Relaxed structures: P63/mmc Zn(0001) on Fm-3m Li2Te(111)

3 cells of Zn(0001) on 1 of Li2Te(111), with [01-10] along [10-1]; the film is strained by +0.7% and +0.7% in the plane and −2.0% along its normal. The learned potential PET-MAD placed the film on the substrate, for up to three pairs of terminations. DFT then relaxed up to 6 Å on each side of the interface, with the rest of the substrate held and the rest of the film rigid, and the same atoms of each slab alone.

The interface (10 Li, 5 Te and 15 Zn atoms), relaxed in r2SCAN+rVV10:
30
Lattice="4.5849 0 0 -2.2925 3.9706 0 0 0 43.2" pbc="T T F"
Li 2.299 1.326 7.453
Te 0.005 2.649 8.121
Li 0.007 0.005 9.086
Li -0.001 2.646 10.932
Te 0 0 11.87
Li 2.292 1.323 12.806
Li 0 0 14.678
Te 2.292 1.323 15.613
Li 0 2.647 16.549
Li 2.292 1.323 18.421
Te -0.002 2.647 19.342
Li 4.582 0.001 20.247
Li -0.009 2.648 22.132
Te 4.576 0 23.056
Li 2.276 1.327 24.014
Zn -2.267 3.967 26.045
Zn 0.037 2.631 26.542
Zn 2.31 1.318 26.694
Zn 0.786 1.319 28.899
Zn -1.489 2.669 28.881
Zn 0.816 3.965 28.884
Zn 2.321 1.314 31.168
Zn 0.029 2.637 31.168
Zn -2.264 3.961 31.168
Zn 0.794 1.313 33.433
Zn -1.498 2.637 33.433
Zn 0.794 3.96 33.433
Zn 2.319 1.317 35.785
Zn 0.027 2.641 35.785
Zn -2.265 3.964 35.785

The slab of Fm-3m Li2Te(111) alone (10 Li and 5 Te atoms), relaxed in r2SCAN+rVV10:
15
Lattice="4.5849 0 0 -2.2925 3.9706 0 0 0 30.24" pbc="T T F"
Li 2.299 1.326 6.974
Te 0.005 2.649 7.642
Li 0.007 0.005 8.607
Li -0.001 2.646 10.453
Te 0 0 11.391
Li 2.292 1.323 12.327
Li 0 0 14.199
Te 2.292 1.323 15.134
Li 0 2.647 16.07
Li 2.292 1.323 17.942
Te -0.002 2.647 18.847
Li 4.583 0 19.787
Li -0.002 2.645 21.63
Te 2.288 3.968 22.595
Li 2.288 1.321 23.266

The strained slab of P63/mmc Zn(0001) alone (15 Zn atoms), relaxed in r2SCAN+rVV10:
15
Lattice="4.5849 0 0 -2.2925 3.9706 0 0 0 22.4" pbc="T T F"
Zn 2.325 1.321 6.587
Zn 0.033 2.645 6.587
Zn -2.26 3.968 6.587
Zn 0.799 1.317 8.938
Zn -1.493 2.641 8.938
Zn 0.799 3.965 8.938
Zn 2.326 1.318 11.197
Zn 0.034 2.641 11.197
Zn -2.259 3.965 11.197
Zn 0.799 1.317 13.462
Zn -1.493 2.641 13.462
Zn 0.799 3.964 13.462
Zn 2.325 1.321 15.813
Zn 0.032 2.645 15.813
Zn -2.26 3.968 15.813
